Relaxed surfaces of RuO2 (P42/mnm)

Miller indices refer to the conventional cell with roughly a = 4.5 Å, c = 3.1 Å. A slab's termination, or an adsorbate's site, needn't be the most stable one. Unless it was free, the lattice is the bulk crystal's, which may come from another functional.

A (110) slab (12 O and 6 Ru atoms, net moment 1.5 μB), relaxed in r2SCAN:
18
Lattice="3.1105 0 0 0 6.3597 0 0 0 23.2665" pbc="T T F"
O 0 0 7.25
Ru 1.555 0 8.361
O 1.555 1.966 8.373
O 1.555 4.394 8.373
Ru 0 3.18 8.552
O 0 0 9.69
O 0 3.18 10.401
Ru 0 0 11.633
O 1.555 1.24 11.633
Ru 1.555 3.18 11.633
O 1.555 5.119 11.633
O 0 3.18 12.866
O 0 0 13.576
Ru 0 3.18 14.715
Ru 1.555 0 14.905
O 1.555 1.966 14.894
O 1.555 4.394 14.894
O 0 0 16.016

A (110) slab with H added as an adsorbate (1 H, 24 O and 12 Ru atoms, net moment 2.2 μB), relaxed in r2SCAN with the first 22 atoms held:
37
Lattice="6.2211 0 0 0 6.3597 0 0 0 23.2665" pbc="T T F"
O 0 0 6
O 3.111 0 6
Ru 1.555 0 7.111
Ru 4.666 0 7.111
O 1.555 1.966 7.123
O 4.666 1.966 7.123
O 1.555 4.394 7.123
O 4.666 4.394 7.123
Ru 0 3.18 7.302
Ru 3.111 3.18 7.302
O 0 0 8.44
O 3.111 0 8.44
O 0 3.18 9.151
O 3.111 3.18 9.151
Ru 0 0 10.383
Ru 3.111 0 10.383
O 1.555 1.24 10.383
O 4.666 1.24 10.383
Ru 1.555 3.18 10.383
Ru 4.666 3.18 10.383
O 1.555 5.119 10.383
O 4.666 5.119 10.383
O 0 3.173 11.623
O 3.111 3.175 11.61
O 3.111 0.006 12.314
O 0 0.018 12.357
Ru 0 3.186 13.476
Ru 3.111 3.194 13.456
Ru 1.544 0.003 13.618
Ru 4.677 0.003 13.618
O 1.56 4.412 13.625
O 4.661 4.412 13.625
O 1.572 1.963 13.672
O 4.649 1.963 13.672
O 0 0.001 14.736
O 3.111 6.287 14.966
H 3.111 0.595 15.66

A (110) slab with H added as an adsorbate (1 H, 24 O and 12 Ru atoms, net moment 2.3 μB), relaxed in r2SCAN with the first 22 atoms held:
37
Lattice="6.2211 0 0 0 6.3597 0 0 0 23.2665" pbc="T T F"
O 0 0 6
O 3.111 0 6
Ru 1.555 0 7.111
Ru 4.666 0 7.111
O 1.555 1.966 7.123
O 4.666 1.966 7.123
O 1.555 4.394 7.123
O 4.666 4.394 7.123
Ru 0 3.18 7.302
Ru 3.111 3.18 7.302
O 0 0 8.44
O 3.111 0 8.44
O 0 3.18 9.151
O 3.111 3.18 9.151
Ru 0 0 10.383
Ru 3.111 0 10.383
O 1.555 1.24 10.383
O 4.666 1.24 10.383
Ru 1.555 3.18 10.383
Ru 4.666 3.18 10.383
O 1.555 5.119 10.383
O 4.666 5.119 10.383
O 0 3.18 11.61
O 3.111 3.18 11.618
O 0.001 0 12.318
O 3.111 0 12.363
Ru 0.001 3.18 13.455
Ru 3.111 3.18 13.469
Ru 1.573 0 13.622
Ru 4.649 0 13.622
O 1.551 1.956 13.641
O 4.671 1.956 13.641
O 1.551 4.404 13.641
O 4.671 4.404 13.641
O 3.111 0 14.755
O 0 0 14.921
H 6.218 0 15.879

A (110) slab with CO added as an adsorbate (1 C, 25 O and 12 Ru atoms, net moment 5 μB), relaxed in r2SCAN with the first 22 atoms held:
38
Lattice="6.2211 0 0 0 6.3597 0 0 0 23.2665" pbc="T T F"
O 0 0 6
O 3.111 0 6
Ru 1.555 0 7.111
Ru 4.666 0 7.111
O 1.555 1.966 7.123
O 4.666 1.966 7.123
O 1.555 4.394 7.123
O 4.666 4.394 7.123
Ru 0 3.18 7.302
Ru 3.111 3.18 7.302
O 0 0 8.44
O 3.111 0 8.44
O 0 3.18 9.151
O 3.111 3.18 9.151
Ru 0 0 10.383
Ru 3.111 0 10.383
O 1.555 1.24 10.383
O 4.666 1.24 10.383
Ru 1.555 3.18 10.383
Ru 4.666 3.18 10.383
O 1.555 5.119 10.383
O 4.666 5.119 10.383
O 0 3.18 11.586
O 3.11 3.18 11.626
O 0 0 12.314
O 3.111 0 12.312
Ru 0.001 3.18 13.435
Ru 1.547 0 13.639
Ru 4.674 0 13.639
O 1.518 1.958 13.63
O 4.705 1.958 13.629
O 1.518 4.402 13.63
O 4.705 4.402 13.629
Ru 3.111 3.18 13.694
O 3.111 0 14.745
O 0 0 14.758
C 3.112 3.18 15.578
O 3.114 3.18 16.719
